Relaxed structures from a DFT study of these cases:
- an O vacancy with added H near the interface of amorphous SiO2 on amorphous InGaZnO4 (model 2)
- an O vacancy near the interface of amorphous SiO2 on amorphous InGaZnO4 (model 2)

They can include metastable forms and reference structures, such as a clean host or a free molecule. Learned potentials proposed many of the starting structures, and made any amorphous part.

A periodic cell (Ga20In20O150Si35Zn20), relaxed in r2SCAN:
245
Lattice="11 0 0 0 11 0 0 0 26.7144" pbc="T T T"
O 4.76 3.191 0.016
In 8.46 5.814 0.134
In 0.026 9.035 0.055
O 3.546 9.084 0.121
Zn 9.045 1.154 0.242
O 6.997 1.476 0.215
Zn 10.757 3.507 0.618
O 7.239 3.989 0.593
O 6.738 6.94 0.726
O 6.824 9.511 0.925
O 9.779 10.54 1.004
Zn 5.934 0.203 1.094
Ga 2.575 10.525 1.106
Zn 2.71 7.575 1.226
O 9.745 7.782 1.257
O 3.984 6.224 1.661
O 9.558 2.401 1.781
Zn 2.388 2.518 1.77
O 1.462 9.169 1.786
O 4.246 0.034 1.857
O 1.058 4.05 2.027
O 9.126 5.31 2.108
O 1.667 0.821 2.188
In 8.519 9.214 2.26
Zn 10.605 0.715 2.44
Zn 10.727 6.558 2.353
In 7.909 3.404 2.609
In 5.759 6.615 2.563
O 1.516 6.827 2.917
O 3.534 3.282 3.057
In 2.852 5.22 3.143
O 6.6 1.981 3.411
O 7.497 7.616 3.433
Ga 4.563 10.249 3.532
O 6.785 5.042 3.649
Ga 1.616 8.588 3.605
O 8.924 10.797 3.55
O 3.524 8.729 3.683
In 0.078 3.597 3.806
Ga 8.521 5.963 3.847
O 6.37 10.172 3.797
Zn 4.811 2.328 4.126
O 0.16 1.615 4.205
Zn 1.955 0.835 4.335
O 9.16 4.056 4.403
O 4.483 6.213 4.37
O 10.085 6.771 4.393
Ga 7.37 0.647 4.475
O 3.899 0.56 4.638
O 0.887 9.998 4.58
Zn 10.094 0.107 5.119
O 1.53 4.679 5.076
Zn 6.948 8.643 5.089
Ga 5.768 5.113 5.339
Ga 3.704 7.662 5.361
O 1.784 7.772 5.53
O 8.656 1.346 5.671
O 4.575 3.637 5.667
O 5.05 8.898 5.907
Ga 2.756 3.633 6.099
In 0.231 6.341 6.104
O 6.752 6.711 6.109
O 2.231 1.874 6.175
O 8.298 9.538 6.156
O 6.234 0.935 6.304
In 9.026 3.26 6.435
Ga 1.06 9.455 6.409
O 7.039 4.22 6.458
In 4.499 10.864 6.668
O 3.978 6.578 6.909
O 10.94 10.934 6.913
O 9.576 5.308 7.013
O 2.62 9.983 7.183
Zn 7.931 0.407 7.344
Zn 6.136 2.684 7.326
Ga 0.878 1.434 7.362
O 10.859 2.952 7.445
Ga 7.814 5.808 7.357
Zn 5.552 7.632 7.375
O 10.903 8.323 7.495
Ga 9.091 8.842 7.615
O 2.664 4.145 7.893
O 8.033 2.296 8.164
O 1.097 6.16 8.19
Ga 2.998 6.04 8.323
O 4.216 0.933 8.541
Zn 0.565 4.32 8.539
O 8.401 7.369 8.482
O 5.088 9.794 8.758
O 8.439 10.12 8.838
Zn 3.328 2.648 8.92
O 5.647 8.447 9.036
O 1.641 1.31 9.075
O 5.441 3.117 9.084
O 7.202 5.315 9.079
In 2.921 10.227 9.204
Ga 0.692 7.788 9.275
O 2.616 7.839 9.484
O 4.258 5.828 9.675
Ga 8.6 2.756 9.837
Ga 5.695 4.707 9.953
Ga 8.694 6.143 9.957
O 0.662 9.615 10.017
Zn 9.923 10.584 10.045
O 9.938 1.524 10.114
O 9.403 4.415 10.295
In 5.243 1.331 10.406
In 7.198 8.914 10.363
Ga 0.663 2.004 10.481
O 1.106 3.841 10.467
O 10.496 6.968 10.492
O 3.672 2.716 10.924
Ga 3.713 7.178 10.95
O 7.371 2.142 11.129
O 3.419 10.806 11.15
O 6.175 10.61 11.293
Zn 10.893 5.072 11.441
O 7.944 7.09 11.388
O 8.866 9.726 11.566
Ga 2.733 4.047 11.662
O 5.325 7.89 11.677
O 5.971 4.814 11.768
O 2.86 5.839 11.943
In 1.523 10.122 11.928
O 0.707 1.04 12.019
O 2.764 8.43 12.307
In 7.743 0.439 12.405
In 9.691 7.851 12.486
In 4.558 9.661 12.531
Zn 6.842 3.389 12.688
In 6.469 6.468 13.001
O 0.041 6.088 13.067
O 1.81 3.607 13.15
Zn 1.829 6.987 13.176
O 6.2 1.743 13.449
O 0.24 9.033 13.431
O 8.034 4.472 13.783
In 1.062 1.791 13.919
O 8.363 7.409 14.047
O 1.989 10.842 14.014
O 10.31 3.077 14.109
O 8.49 0.079 14.209
O 5.226 10.48 14.232
In 0.808 4.728 14.63
Si 5.39 1.012 14.663
Si 0.889 9.87 14.698
Si 9.03 3.769 14.819
O 3.924 1.728 14.891
O 1.957 6.417 15.169
O 3.955 8.059 15.204
Si 5.392 7.276 15.307
O 10.848 10.956 15.337
Si 9.242 10.644 15.525
O 1.678 2.994 15.627
Si 8.146 7.873 15.579
O 6.584 8.299 15.75
O 8.201 2.843 15.83
O 9.921 4.849 15.844
O 1.5 8.911 15.82
O 9.174 9.07 15.892
Si 3.216 2.638 16.026
Si 2.559 7.697 15.982
O 6.187 1.174 16.086
O 4.162 3.931 16.193
O 5.193 6.24 16.535
Si 7.598 1.632 16.719
O 8.38 6.712 16.693
O 8.685 0.445 16.799
Si 9.404 5.605 17.241
Si 4.847 4.877 17.3
O 3.052 1.841 17.413
O 2.826 7.569 17.56
O 6.205 4.325 17.925
O 10.592 6.292 18.09
O 7.477 2.141 18.245
O 8.754 4.505 18.201
O 0.73 0.798 18.328
O 3.814 5.001 18.528
Si 2.028 1.77 18.645
Si 7.453 3.684 18.701
O 1.461 3.203 19.146
Si 2.718 7.969 19.127
O 9.925 9.778 19.245
O 3.11 9.506 19.41
Si 10.9 0.066 19.525
O 1.231 7.601 19.62
Si 10.966 6.611 19.657
O 2.954 1.125 19.809
O 3.722 7.097 20.028
Si 3.915 5.502 20.069
O 9.979 1.16 20.308
O 7.398 3.771 20.301
O 0.262 5.195 20.405
O 9.819 7.455 20.45
Si 2.65 10.673 20.444
Si 1.361 4 20.562
Si 9.374 9.01 20.609
O 1.052 10.554 20.558
O 5.345 5.279 20.716
O 2.777 4.714 20.896
O 7.783 9.057 20.975
Si 6.498 4.455 21.457
O 1.074 2.905 21.727
Si 9.459 0.628 21.761
O 9.913 10.023 21.816
O 7.838 0.566 21.86
O 3.289 10.632 21.899
Si 7.303 10.046 22.206
O 5.808 3.288 22.324
O 7.339 5.488 22.333
O 5.711 9.914 22.292
O 10.114 1.571 22.889
Si 4.453 10.635 22.998
Si 0.543 2.307 23.136
O 9.651 5.018 23.415
O 8.835 7.435 23.381
O 4.946 1.093 23.478
Si 8.295 5.909 23.563
Si 5.31 2.642 23.692
O 7.907 9.786 23.694
O 1.433 1.251 24.016
O 3.94 3.348 24.243
O 0.536 3.517 24.188
O 0.974 6.035 24.286
O 3.871 9.866 24.283
Si 8.907 8.706 24.385
Si 10.819 4.913 24.502
O 6.468 2.869 24.817
O 3.273 7.329 24.827
O 10.355 9.192 24.83
O 7.617 5.674 24.98
Si 2.085 6.386 25.408
O 5.618 8.385 25.444
Si 4.027 8.674 25.352
Si 1.221 1.281 25.644
Si 3.461 3.53 25.772
O 8.188 8.26 25.793
O 2.752 4.966 25.954
O 10.283 4.907 26.054
O 10.792 1.84 26.165
O 2.378 2.37 26.29
O 1.557 10.828 26.263
Si 6.375 2.936 26.439
Si 6.766 8.297 26.549
O 1.333 7.173 26.599
